Relaxed point defects in Pb4Sn2Sb2O13 (C2221)

Each is one defect in a periodic cell, named by the atoms that it adds and removes. Nearby atoms may have rearranged, and its site needn't be the most stable one. Unless it was free, the lattice is the bulk crystal's, which may come from another functional.

One O vacancy (O51Pb16Sb8Sn8, charge +2), relaxed in r2SCAN:
83
Lattice="0 -10.6005 0 -10.6025 0 0 0 0 -10.618" pbc="T T T"
O -4.785 -5.263 -10.6
O -10.14 -0.057 -10.61
O -7.994 -8.492 -10.542
O -5.314 -8.015 -10.035
O -10.417 -3.027 -9.734
Sb -1.502 -3.905 -9.453
Pb -9.198 -6.747 -9.357
Pb -1.252 -9.33 -9.302
Sb -6.64 -9.25 -9.276
Sn -3.987 -6.62 -9.288
Pb -6.525 -3.992 -9.322
Pb -4.005 -1.281 -9.311
Sn -9.267 -1.34 -9.244
O -7.893 -10.564 -8.484
O -2.504 -5.272 -8.505
O -2.134 -2.603 -8.129
O -5.301 -9.96 -7.963
O -7.397 -7.898 -8.036
O -5.302 -5.796 -7.964
O 0 -0.527 -7.963
O -3.204 -7.896 -7.888
O -8.461 -2.6 -7.794
O -2.709 -10.564 -7.442
O -8.096 -5.27 -7.42
Sn -1.335 -1.339 -6.68
Pb -9.353 -9.324 -6.63
Sb -3.962 -9.25 -6.649
Pb -1.407 -6.748 -6.575
Sn -6.614 -6.62 -6.637
Pb -4.08 -3.984 -6.605
Pb -6.598 -1.278 -6.617
Sb -9.096 -3.902 -6.47
O -0.175 -3.016 -6.181
O -5.286 -8.015 -5.889
O -2.607 -8.492 -5.384
O -7.958 -10.559 -5.263
O -4.668 -10.58 -5.306
O -9.928 -5.285 -5.287
O -5.816 -5.263 -5.325
O -2.694 -5.32 -5.297
O -2.649 -2.101 -5.295
O -0.461 -0.056 -5.314
O -7.927 -7.394 -5.243
O -7.927 -3.092 -5.207
O -10.594 -7.873 -4.745
O -5.281 -2.592 -4.728
Sn -1.298 -9.294 -4
Pb -6.641 -9.179 -3.958
Sb -9.254 -6.649 -3.953
Pb -4.042 -6.611 -3.956
Pb -1.348 -3.948 -4.001
Sb -3.97 -1.333 -3.988
Sn -6.595 -3.978 -3.923
Pb -9.277 -1.228 -3.848
O -7.999 -5.328 -3.169
O -2.679 -0.039 -3.205
O 0.001 -10.096 -2.655
O -8.532 -7.983 -2.691
O 0 -5.925 -2.655
O -5.3 -4.839 -2.653
O -3.22 -2.664 -2.743
O -5.302 -0.627 -2.656
O -2.067 -7.985 -2.615
O -7.377 -2.669 -2.559
O -2.601 -5.326 -2.14
O -7.921 -0.04 -2.104
Pb -1.332 -1.229 -1.464
Pb -3.959 -9.174 -1.352
Pb -6.562 -6.612 -1.355
Sb -1.348 -6.648 -1.355
Sn -4.004 -3.978 -1.383
Sn -9.303 -9.295 -1.308
Pb -9.253 -3.937 -1.313
Sb -6.631 -1.334 -1.32
O -0.008 -7.873 -0.562
O -5.316 -2.589 -0.576
O -2.656 -10.562 -0.057
O -2.675 -7.395 -0.065
O -2.669 -3.092 -0.098
O -5.936 -10.581 0
O -7.918 -5.32 -0.026
O -0.674 -5.288 -0.019
O -7.954 -2.101 -0.013

One Pb vacancy (O52Pb15Sb8Sn8, charge -2), loosely relaxed in r2SCAN:
83
Lattice="0 -10.6005 0 -10.6025 0 0 0 0 -10.618" pbc="T T T"
O -7.965 -8.497 -10.573
O -2.574 -7.325 -10.598
O -2.662 -3.238 -10.572
O -5.965 -0.043 -10.567
O -2.527 -0.124 -10.506
O -5.391 -7.938 -10.032
O -10.6 -2.726 -10.039
Pb -1.335 -9.28 -9.376
Sb -6.625 -9.262 -9.3
Pb -9.233 -6.677 -9.291
Sn -3.982 -6.638 -9.31
Pb -6.539 -4.007 -9.291
Sb -1.329 -3.965 -9.292
Sn -9.294 -1.312 -9.296
Pb -3.931 -1.311 -9.327
O -7.908 -10.565 -8.492
O -2.595 -5.274 -8.494
O -5.301 -9.971 -7.97
O -7.386 -7.949 -8.005
O -5.294 -5.807 -7.966
O -10.601 -4.691 -7.961
O -2.059 -2.644 -8.016
O -3.243 -7.94 -7.909
O -8.53 -2.637 -7.912
O -10.589 -0.508 -7.949
O -2.719 -10.58 -7.388
O -8.008 -5.278 -7.424
Pb -9.363 -9.309 -6.655
Sb -3.979 -9.263 -6.641
Pb -1.373 -6.673 -6.65
Sn -6.611 -6.621 -6.635
Sb -9.272 -3.964 -6.641
Pb -4.053 -4.017 -6.628
Pb -6.673 -1.368 -6.65
Sn -1.318 -1.316 -6.642
O -5.299 -8.025 -5.88
O -10.593 -2.716 -5.877
O -2.656 -8.499 -5.358
O -7.946 -3.204 -5.36
O -7.971 -10.595 -5.298
O -4.708 -10.596 -5.314
O -0.462 -10.591 -5.309
O -7.951 -7.382 -5.265
O -10.003 -5.299 -5.316
O -5.772 -5.293 -5.319
O -2.673 -5.322 -5.283
O -2.665 -2.12 -5.283
O -10.589 -7.886 -4.741
O -5.286 -2.588 -4.747
Sn -1.339 -9.273 -3.959
Sb -9.269 -6.635 -3.977
Sn -6.607 -3.989 -3.976
Pb -1.375 -3.924 -3.962
Pb -9.369 -1.275 -3.961
Sb -3.974 -1.321 -3.972
Pb -6.603 -9.269 -3.912
Pb -3.975 -6.685 -3.875
O -2.639 -0.091 -3.266
O -8.018 -5.308 -3.219
O -10.601 -10.076 -2.659
O -8.527 -7.96 -2.709
O -2.06 -7.85 -2.699
O -5.296 -4.805 -2.653
O -3.25 -2.664 -2.713
O -5.363 -0.619 -2.724
O -10.588 -5.898 -2.647
O -7.366 -2.663 -2.596
O -2.594 -5.3 -2.112
O -7.899 -0.015 -2.118
Pb -1.344 -1.24 -1.353
Sn -9.288 -9.277 -1.335
Pb -6.469 -6.698 -1.28
Sb -1.344 -6.639 -1.337
Sn -3.995 -3.979 -1.334
Pb -9.227 -3.938 -1.339
Sb -6.616 -1.316 -1.335
O -0.005 -7.879 -0.597
O -5.307 -2.578 -0.585
O -7.958 -2.101 -0.058
O -10.108 -10.591 -0.008
O -7.901 -5.325 -0.005
O -4.84 -5.297 -0.002
O -0.581 -5.281 -0.018

One Pb vacancy (O52Pb15Sb8Sn8, charge -1, atomic moments summing to 0.9 μB), loosely relaxed in r2SCAN:
83
Lattice="0 -10.6005 0 -10.6025 0 0 0 0 -10.618" pbc="T T T"
O -7.971 -8.504 -10.574
O -2.56 -7.348 -10.583
O -2.654 -3.212 -10.589
O -5.962 -0.046 -10.563
O -2.52 -0.109 -10.519
O -0.027 -2.694 -10.075
O -5.398 -7.933 -10.033
Pb -1.342 -9.266 -9.389
Sb -6.629 -9.265 -9.297
Pb -9.229 -6.673 -9.275
Sn -3.98 -6.638 -9.306
Pb -6.54 -4.019 -9.285
Sb -1.334 -3.957 -9.3
Sn -9.301 -1.31 -9.299
Pb -3.959 -1.326 -9.318
O -7.92 -10.562 -8.498
O -2.595 -5.271 -8.505
O -5.3 -9.975 -7.972
O -7.39 -7.949 -8.005
O -5.29 -5.81 -7.965
O -10.595 -4.676 -7.976
O -2.059 -2.637 -8.022
O -0.012 -0.479 -7.972
O -3.219 -7.959 -7.928
O -8.543 -2.628 -7.912
O -2.716 -10.577 -7.4
O -8.007 -5.274 -7.427
Pb -9.348 -9.301 -6.644
Sb -3.976 -9.266 -6.643
Pb -1.363 -6.663 -6.648
Sn -6.608 -6.623 -6.634
Sb -9.273 -3.962 -6.644
Pb -4.052 -4.025 -6.616
Pb -6.676 -1.371 -6.648
Sn -1.322 -1.312 -6.643
O -5.292 -8.026 -5.886
O -10.593 -2.712 -5.879
O -2.655 -8.5 -5.36
O -7.947 -3.198 -5.36
O -4.696 -10.594 -5.306
O -0.456 -10.594 -5.306
O -7.951 -7.381 -5.266
O -10.007 -5.299 -5.319
O -5.775 -5.289 -5.323
O -2.662 -5.327 -5.276
O -2.657 -2.115 -5.272
O -7.965 0 -5.289
O -10.585 -7.892 -4.74
O -5.274 -2.597 -4.737
Sn -1.338 -9.271 -3.967
Sb -9.267 -6.636 -3.979
Sn -6.606 -3.991 -3.975
Pb -1.364 -3.934 -3.973
Pb -9.35 -1.303 -3.981
Sb -3.971 -1.322 -3.97
Pb -6.59 -9.273 -3.909
Pb -3.97 -6.696 -3.868
O -8.021 -5.306 -3.22
O -2.627 -0.096 -3.241
O -8.536 -7.967 -2.709
O -2.054 -7.857 -2.694
O -5.293 -4.802 -2.65
O -3.214 -2.639 -2.681
O -5.362 -0.62 -2.723
O -0.026 -10.11 -2.634
O -10.584 -5.903 -2.642
O -7.371 -2.662 -2.598
O -2.599 -5.309 -2.106
O -7.907 -0.017 -2.118
Pb -1.375 -1.182 -1.364
Sn -9.286 -9.278 -1.336
Pb -6.462 -6.702 -1.27
Sb -1.342 -6.639 -1.334
Pb -9.214 -3.952 -1.345
Sn -3.993 -3.979 -1.33
Sb -6.62 -1.317 -1.333
O -0.019 -7.901 -0.58
O -5.306 -2.576 -0.583
O -7.97 -2.093 -0.061
O -10.157 -10.591 -0.016
O -7.896 -5.34 -0.001
O -4.835 -5.301 -0.003
O -0.581 -5.281 -0.019

One Sb vacancy (O52Pb16Sb7Sn8, charge -5), loosely relaxed in r2SCAN:
83
Lattice="0 -10.6005 0 -10.6025 0 0 0 0 -10.618" pbc="T T T"
O -7.942 -8.543 -10.573
O -0.62 -5.326 -10.569
O -2.613 -3.241 -10.577
O -5.69 -10.488 -10.464
O -8.068 -2.356 -10.512
O -5.379 -7.897 -9.995
O -0.114 -2.641 -9.99
Pb -6.555 -3.71 -9.514
Pb -4.187 -1.396 -9.467
Pb -1.341 -9.365 -9.349
Sb -6.6 -9.258 -9.269
Pb -9.163 -6.596 -9.345
Sn -3.985 -6.608 -9.288
Sb -1.339 -3.955 -9.271
Sn -9.285 -1.341 -9.291
O -2.594 -5.281 -8.477
O -7.87 0.001 -8.525
O -7.387 -7.935 -8.01
O -10.582 -4.704 -7.984
O -10.595 -0.491 -7.965
O -5.348 -9.913 -7.851
O -3.193 -7.948 -7.933
O -5.226 -5.828 -7.883
O -2.07 -2.7 -7.939
O -8.591 -2.573 -7.807
O -2.649 -10.513 -7.405
O -8.057 -5.317 -7.392
Pb -4.077 -4.021 -6.707
Pb -6.643 -1.417 -6.668
Pb -9.314 -9.38 -6.554
Sb -3.956 -9.245 -6.633
Pb -1.36 -6.674 -6.649
Sn -6.617 -6.617 -6.626
Sb -9.284 -3.968 -6.631
Sn -1.312 -1.313 -6.635
O -5.216 -7.94 -5.872
O -0.053 -2.777 -5.883
O -7.921 -3.243 -5.41
O -4.636 -0.016 -5.379
O -0.492 -10.538 -5.348
O -2.643 -8.458 -5.341
O -7.992 -7.381 -5.294
O -10.028 -5.294 -5.292
O -5.774 -5.289 -5.294
O -2.666 -5.316 -5.337
O -2.64 -2.089 -5.255
O -7.884 -0.101 -5.295
O -5.286 -2.585 -4.757
O -10.58 -7.895 -4.741
Sn -1.32 -9.27 -3.964
Sb -9.27 -6.631 -3.969
Pb -4.049 -6.642 -3.976
Sn -6.623 -3.968 -3.966
Pb -1.334 -3.918 -3.978
Sb -3.971 -1.319 -3.986
Pb -6.637 -9.446 -3.73
Pb -9.102 -1.359 -3.701
O -7.974 -5.372 -3.234
O -2.639 -0.053 -3.232
O -5.221 -0.507 -2.777
O -2.082 -7.886 -2.652
O -0.047 -5.917 -2.695
O -5.295 -4.796 -2.655
O -7.525 -2.73 -2.72
O -3.23 -2.664 -2.719
O -0.133 -10.042 -2.55
O -8.575 -7.871 -2.643
O -8.044 -10.502 -2.347
O -2.592 -5.296 -2.092
Pb -4.233 -9.483 -1.367
Pb -6.496 -6.608 -1.359
Pb -9.083 -3.721 -1.373
Pb -1.246 -1.318 -1.385
Sn -9.292 -9.279 -1.347
Sb -1.338 -6.629 -1.326
Sn -3.992 -3.967 -1.315
O -0.003 -7.872 -0.559
O -5.214 -2.669 -0.438
O -7.844 -5.285 -0.106
O -2.682 -0.086 -0.101
O -2.616 -7.38 -0.005
O -4.808 -5.364 -0.042
O -10.114 -0.013 -0.006

One Sb vacancy (O52Pb16Sb7Sn8, charge -4, atomic moments summing to 0.8 μB), loosely relaxed in r2SCAN:
83
Lattice="0 -10.6005 0 -10.6025 0 0 0 0 -10.618" pbc="T T T"
O -7.938 -8.536 -10.578
O -0.604 -5.307 -10.585
O -2.632 -3.235 -10.569
O -5.682 -10.493 -10.467
O -8.059 -2.412 -10.493
O -5.376 -7.895 -10
O -0.101 -2.658 -10.011
Pb -6.555 -3.796 -9.523
Pb -4.173 -1.367 -9.453
Pb -1.319 -9.357 -9.345
Sb -6.598 -9.263 -9.279
Pb -9.185 -6.647 -9.314
Sn -3.982 -6.608 -9.289
Sb -1.341 -3.954 -9.27
Sn -9.28 -1.345 -9.289
O -2.596 -5.277 -8.479
O -7.863 -0.009 -8.533
O -7.381 -7.937 -8.014
O -10.58 -4.697 -7.984
O -10.591 -0.499 -7.966
O -5.345 -9.92 -7.854
O -3.195 -7.945 -7.936
O -5.254 -5.788 -7.917
O -2.069 -2.691 -7.943
O -8.57 -2.584 -7.811
O -2.651 -10.517 -7.411
O -8.046 -5.301 -7.402
Pb -1.354 -6.677 -6.652
Pb -4.066 -4.002 -6.694
Pb -6.642 -1.406 -6.668
Pb -9.326 -9.36 -6.585
Sb -3.953 -9.242 -6.635
Sn -6.616 -6.611 -6.633
Sb -9.283 -3.963 -6.626
Sn -1.311 -1.309 -6.635
O -5.212 -7.929 -5.885
O -0.046 -2.765 -5.877
O -7.93 -3.235 -5.386
O -4.64 -0.012 -5.379
O -0.48 -10.545 -5.339
O -2.642 -8.457 -5.343
O -7.986 -7.37 -5.293
O -10.026 -5.288 -5.291
O -5.768 -5.287 -5.302
O -2.665 -5.307 -5.337
O -2.646 -2.086 -5.251
O -7.905 -0.083 -5.32
O -10.575 -7.891 -4.735
O -5.298 -2.578 -4.746
Sn -1.32 -9.266 -3.967
Sb -9.268 -6.624 -3.971
Pb -4.045 -6.642 -3.98
Sn -6.615 -3.971 -3.97
Pb -1.346 -3.911 -3.98
Sb -3.979 -1.313 -3.979
Pb -6.639 -9.453 -3.754
Pb -9.14 -1.303 -3.735
O -7.983 -5.349 -3.222
O -2.641 -0.048 -3.227
O -5.236 -0.513 -2.772
O -2.072 -7.879 -2.656
O -0.026 -5.887 -2.677
O -7.55 -2.737 -2.68
O -3.238 -2.65 -2.701
O -0.123 -10.053 -2.565
O -8.567 -7.857 -2.64
O -5.306 -4.792 -2.649
O -8.04 -10.503 -2.362
O -2.588 -5.295 -2.092
Pb -4.221 -9.499 -1.364
Sn -9.281 -9.285 -1.351
Pb -6.5 -6.633 -1.362
Pb -1.25 -1.317 -1.387
Sb -1.333 -6.627 -1.327
Sn -3.992 -3.974 -1.32
Pb -9.088 -3.783 -1.331
O 0.001 -7.875 -0.566
O -5.262 -2.708 -0.415
O -7.865 -5.301 -0.078
O -2.662 -0.086 -0.092
O -2.609 -7.372 -0.004
O -4.821 -5.361 -0.038
O -10.101 -0.034 -0.021

One Sn vacancy (O52Pb16Sb8Sn7, charge -4), loosely relaxed in r2SCAN:
83
Lattice="0 -10.6005 0 -10.6025 0 0 0 0 -10.618" pbc="T T T"
O -4.833 -5.273 -10.586
O -7.836 -8.357 -10.506
O -2.679 -3.227 -10.53
O -10.306 -0.114 -10.539
O -5.203 -8.083 -10.003
O -10.537 -2.81 -9.999
Pb -1.051 -9.267 -9.496
Pb -9.273 -6.878 -9.474
Sb -6.619 -9.248 -9.286
Sn -3.983 -6.617 -9.291
Pb -6.597 -4.071 -9.34
Sb -1.318 -3.97 -9.28
Sn -9.297 -1.316 -9.298
Pb -3.877 -1.312 -9.333
O -7.891 -10.577 -8.538
O -2.589 -5.282 -8.482
O -5.293 -10.001 -7.958
O -5.31 -5.795 -7.972
O -2.058 -2.617 -8.031
O -7.323 -8.006 -7.923
O -3.232 -7.898 -7.867
O -0.032 -4.7 -7.919
O -8.524 -2.637 -7.907
O -10.519 -0.53 -7.875
O -7.98 -5.26 -7.415
O -2.719 -0.002 -7.402
Pb -9.396 -9.28 -6.652
Pb -1.363 -6.689 -6.664
Pb -4.061 -3.999 -6.661
Sb -3.96 -9.266 -6.631
Sn -6.614 -6.627 -6.635
Sb -9.265 -3.972 -6.639
Pb -6.73 -1.325 -6.596
Sn -1.293 -1.311 -6.634
O -5.242 -7.98 -5.874
O -0.02 -2.759 -5.887
O -7.909 -3.224 -5.383
O -0.471 -10.566 -5.347
O -8.047 -10.524 -5.29
O -2.626 -8.517 -5.349
O -7.971 -7.363 -5.31
O -9.994 -5.304 -5.306
O -5.741 -5.3 -5.318
O -2.694 -5.284 -5.327
O -2.635 -2.102 -5.264
O -4.689 -0.025 -5.332
O -5.306 -2.565 -4.754
O -10.598 -7.871 -4.736
Sn -1.293 -9.285 -3.958
Sb -9.259 -6.635 -3.971
Pb -4.076 -6.601 -3.953
Sn -6.601 -3.989 -3.978
Pb -1.356 -3.904 -3.965
Sb -3.964 -1.334 -3.983
Pb -6.847 -9.229 -3.756
Pb -9.355 -1.118 -3.748
O -2.75 -10.593 -3.231
O -8.035 -5.255 -3.231
O -3.244 -2.708 -2.757
O -0.07 -10.189 -2.694
O -8.464 -7.873 -2.74
O -0.007 -5.895 -2.666
O -5.24 -4.804 -2.708
O -2.08 -7.946 -2.612
O -5.222 -0.661 -2.614
O -7.307 -2.768 -2.529
O -7.817 -0.124 -2.266
O -2.577 -5.314 -2.108
Pb -3.953 -9.19 -1.372
Pb -6.806 -6.864 -1.355
Pb -9.255 -3.915 -1.38
Pb -1.075 -1.147 -1.366
Sb -1.318 -6.638 -1.327
Sn -3.989 -3.991 -1.326
Sb -6.627 -1.335 -1.348
O -5.298 -2.574 -0.554
O -0.066 -7.827 -0.512
O -2.633 -10.517 -0.089
O -2.711 -7.36 -0.086
O -8.011 -5.333 -0.081
O -7.957 -2.085 -0.058
O -5.917 -10.592 -0.014
O -0.636 -5.262 -0.011

One Sn vacancy (O52Pb16Sb8Sn7, charge -3, atomic moments summing to 0.9 μB), loosely relaxed in r2SCAN:
83
Lattice="0 -10.6005 0 -10.6025 0 0 0 0 -10.618" pbc="T T T"
O -4.818 -5.258 -10.584
O -2.642 -3.186 -10.562
O -7.844 -8.354 -10.509
O -10.368 -0.122 -10.54
O -5.211 -8.074 -10.011
O -10.557 -2.786 -10.032
Pb -1.103 -9.245 -9.487
Pb -9.272 -6.872 -9.45
Sb -6.622 -9.246 -9.29
Sn -3.984 -6.613 -9.293
Pb -6.596 -4.077 -9.344
Sb -1.314 -3.966 -9.281
Sn -9.302 -1.316 -9.297
Pb -3.906 -1.324 -9.299
O -7.9 -10.573 -8.549
O -2.592 -5.271 -8.493
O -5.291 -10.003 -7.966
O -5.31 -5.796 -7.974
O -2.053 -2.612 -8.034
O -7.328 -8.009 -7.923
O -3.211 -7.913 -7.892
O -0.022 -4.692 -7.93
O -8.532 -2.632 -7.906
O -10.529 -0.514 -7.883
O -7.979 -5.261 -7.414
O -2.712 0 -7.408
Pb -9.38 -9.281 -6.652
Pb -1.36 -6.684 -6.666
Pb -4.062 -4.003 -6.659
Sb -3.958 -9.265 -6.639
Sn -6.612 -6.628 -6.635
Sb -9.262 -3.974 -6.641
Pb -6.721 -1.332 -6.607
Sn -1.288 -1.311 -6.63
O -5.23 -7.974 -5.885
O -0.016 -2.762 -5.883
O -2.621 -8.516 -5.363
O -7.911 -3.219 -5.376
O -0.46 -10.583 -5.315
O -8.036 -10.544 -5.296
O -7.966 -7.369 -5.305
O -9.993 -5.308 -5.302
O -5.741 -5.3 -5.32
O -2.685 -5.285 -5.328
O -2.626 -2.101 -5.256
O -4.677 -0.021 -5.332
O -10.59 -7.888 -4.723
O -5.288 -2.57 -4.74
Sn -1.305 -9.281 -3.968
Sb -9.255 -6.641 -3.97
Pb -4.079 -6.595 -3.955
Sn -6.595 -3.991 -3.979
Pb -1.338 -3.918 -3.985
Sb -3.956 -1.327 -3.983
Pb -6.833 -9.238 -3.773
Pb -9.309 -1.179 -3.773
O -2.739 -10.588 -3.216
O -8.024 -5.268 -3.225
O -8.478 -7.895 -2.735
O -10.598 -5.905 -2.655
O -5.214 -4.784 -2.718
O -3.182 -2.653 -2.709
O -0.109 -10.236 -2.644
O -2.071 -7.952 -2.611
O -5.217 -0.655 -2.614
O -7.312 -2.768 -2.534
O -7.819 -0.129 -2.285
O -2.572 -5.312 -2.104
Pb -3.991 -9.167 -1.379
Pb -6.826 -6.869 -1.361
Pb -9.252 -3.92 -1.381
Sb -6.628 -1.332 -1.351
Sb -1.319 -6.639 -1.326
Sn -3.978 -3.98 -1.327
Pb -1.16 -1.122 -1.325
O -5.299 -2.57 -0.556
O -0.09 -7.854 -0.493
O -2.646 -10.524 -0.083
O -2.711 -7.371 -0.084
O -8.019 -5.339 -0.082
O -7.973 -2.07 -0.068
O -5.913 -10.584 -0.023
O -0.63 -5.27 -0.004

One interstitial O atom (O53Pb16Sb8Sn8, charge -2), loosely relaxed in r2SCAN:
85
Lattice="0 -10.6005 0 -10.6025 0 0 0 0 -10.618" pbc="T T T"
O -7.963 -8.531 -10.599
O -2.678 -3.196 -10.586
O -5.332 -8.012 -10.045
O -0.024 -2.72 -10.046
Sb -6.658 -9.256 -9.298
Pb -1.322 -9.295 -9.292
Pb -9.268 -6.634 -9.31
Sn -4.006 -6.614 -9.294
Pb -6.557 -3.954 -9.332
Sb -1.354 -3.959 -9.299
Pb -3.978 -1.376 -9.326
Sn -9.321 -1.304 -9.294
O -2.632 -5.255 -8.551
O -7.888 -0.003 -8.549
O -5.328 -9.971 -7.974
O -7.412 -7.942 -8.025
O -0.019 -7.915 -7.975
O -5.328 -5.81 -7.977
O -0.027 -4.689 -7.974
O -2.079 -2.625 -8.035
O -0.028 -0.475 -7.978
O -3.245 -7.941 -7.927
O -8.572 -2.627 -7.917
O -2.762 -10.599 -7.398
O -8.017 -5.252 -7.402
Sb -3.996 -9.254 -6.652
Sn -6.643 -6.615 -6.657
Sb -9.3 -3.959 -6.652
Sn -1.331 -1.303 -6.654
Pb -9.324 -9.287 -6.648
Pb -1.381 -6.624 -6.647
Pb -4.108 -3.954 -6.616
Pb -6.665 -1.372 -6.63
O -5.322 -8.012 -5.902
O -0.023 -2.715 -5.903
O -7.979 -3.197 -5.359
O -4.73 -10.593 -5.315
O -2.699 -8.526 -5.344
O -10.001 -5.275 -5.3
O -5.811 -5.282 -5.325
O -2.678 -2.071 -5.275
O -0.515 -0.023 -5.292
O -7.947 -7.356 -5.248
O -2.894 -5.069 -5.125
O -7.797 -0.178 -5.115
O -0.007 -7.874 -4.765
O -5.31 -2.581 -4.74
Sn -1.331 -9.269 -4.003
Sb -9.297 -6.629 -3.99
Pb -4.082 -6.554 -3.968
Sn -6.647 -3.972 -3.992
Pb -1.423 -3.883 -3.952
Pb -9.346 -1.311 -3.964
Sb -3.994 -1.318 -3.994
Pb -6.66 -9.25 -3.944
O -8.034 -5.305 -3.214
O -2.736 -0.006 -3.226
O -0.032 -10.073 -2.661
O -8.573 -7.954 -2.715
O -0.022 -5.916 -2.664
O -5.329 -4.774 -2.663
O -3.267 -2.64 -2.713
O -5.328 -0.61 -2.668
O -2.082 -7.943 -2.627
O -7.389 -2.635 -2.623
O -2.618 -5.303 -2.125
O -7.917 -0.006 -2.109
Pb -3.993 -9.235 -1.382
Pb -6.558 -6.541 -1.371
Pb -9.243 -3.881 -1.385
Pb -1.306 -1.296 -1.374
Sn -9.324 -9.27 -1.33
Sb -1.357 -6.627 -1.343
Sn -4.003 -3.974 -1.337
Sb -6.659 -1.317 -1.339
O -0.047 -7.875 -0.568
O -5.34 -2.578 -0.591
O -7.767 -5.063 -0.222
O -2.861 -0.17 -0.225
O -2.713 -7.358 -0.094
O -7.975 -2.07 -0.058
O -5.924 -10.592 -0.018
O -4.843 -5.286 -0.01
O -0.657 -5.271 -0.037
O -10.143 -0.024 -0.038

One interstitial O atom (O53Pb16Sb8Sn8, charge -1, atomic moments summing to 0.9 μB), relaxed in r2SCAN:
85
Lattice="0 -10.6005 0 -10.6025 0 0 0 0 -10.618" pbc="T T T"
O -7.973 -8.525 -10.588
O -2.676 -3.194 -10.588
O -5.344 -8.004 -10.036
O -0.026 -2.711 -10.044
Sb -6.663 -9.255 -9.293
Pb -1.327 -9.305 -9.304
Pb -9.246 -6.632 -9.313
Sn -4.006 -6.612 -9.294
Pb -6.548 -3.96 -9.329
Sb -1.353 -3.958 -9.299
Pb -3.977 -1.385 -9.325
Sn -9.319 -1.305 -9.298
O -7.916 -10.581 -8.512
O -2.636 -5.249 -8.543
O -5.331 -9.973 -7.972
O -7.436 -7.969 -7.991
O -5.332 -5.813 -7.978
O -0.026 -4.689 -7.973
O -2.07 -2.611 -8.042
O -10.521 -8.038 -7.867
O -3.239 -7.941 -7.928
O -8.569 -2.622 -7.918
O -10.592 -0.446 -7.945
O -2.747 -10.59 -7.407
O -8.017 -5.253 -7.406
Sb -3.993 -9.254 -6.653
Sn -6.646 -6.616 -6.656
Sb -9.299 -3.956 -6.652
Pb -6.667 -1.378 -6.667
Sn -1.331 -1.302 -6.655
Pb -9.333 -9.346 -6.628
Pb -1.392 -6.628 -6.618
Pb -4.106 -3.969 -6.632
O -5.318 -8.008 -5.9
O -0.018 -2.706 -5.899
O -2.684 -8.521 -5.353
O -7.979 -3.181 -5.362
O -4.738 -10.589 -5.32
O -0.472 -10.588 -5.322
O -7.97 -7.397 -5.274
O -10.001 -5.282 -5.307
O -5.814 -5.287 -5.323
O -2.666 -2.059 -5.27
O -2.862 -5.101 -5.151
O -7.915 -0.064 -5.237
O -10.587 -7.901 -4.787
O -5.318 -2.569 -4.748
Sn -1.332 -9.266 -3.997
Pb -6.667 -9.208 -3.954
Sb -9.298 -6.632 -3.994
Pb -4.088 -6.548 -3.959
Sn -6.647 -3.967 -3.997
Pb -9.372 -1.311 -3.959
Sb -3.998 -1.313 -3.997
Pb -1.42 -3.879 -3.941
O -8.028 -5.314 -3.226
O -2.731 -0.006 -3.23
O -0.028 -10.08 -2.668
O -8.57 -7.954 -2.717
O -0.029 -5.924 -2.678
O -5.329 -4.77 -2.666
O -3.272 -2.639 -2.719
O -5.333 -0.601 -2.674
O -2.081 -7.944 -2.625
O -7.395 -2.634 -2.625
O -2.618 -5.303 -2.123
O -7.921 -0.004 -2.127
Pb -3.988 -9.231 -1.38
Pb -6.556 -6.546 -1.369
Pb -9.245 -3.885 -1.381
Pb -1.308 -1.309 -1.369
Sn -9.325 -9.271 -1.331
Sb -1.356 -6.626 -1.343
Sn -4.005 -3.97 -1.337
Sb -6.66 -1.313 -1.343
O -0.045 -7.874 -0.563
O -5.34 -2.571 -0.596
O -7.795 -5.101 -0.188
O -2.83 -0.147 -0.192
O -2.708 -7.361 -0.088
O -7.977 -2.065 -0.061
O -5.94 -10.593 -0.008
O -4.847 -5.285 -0.01
O -0.651 -5.274 -0.032
O -10.153 -0.017 -0.029
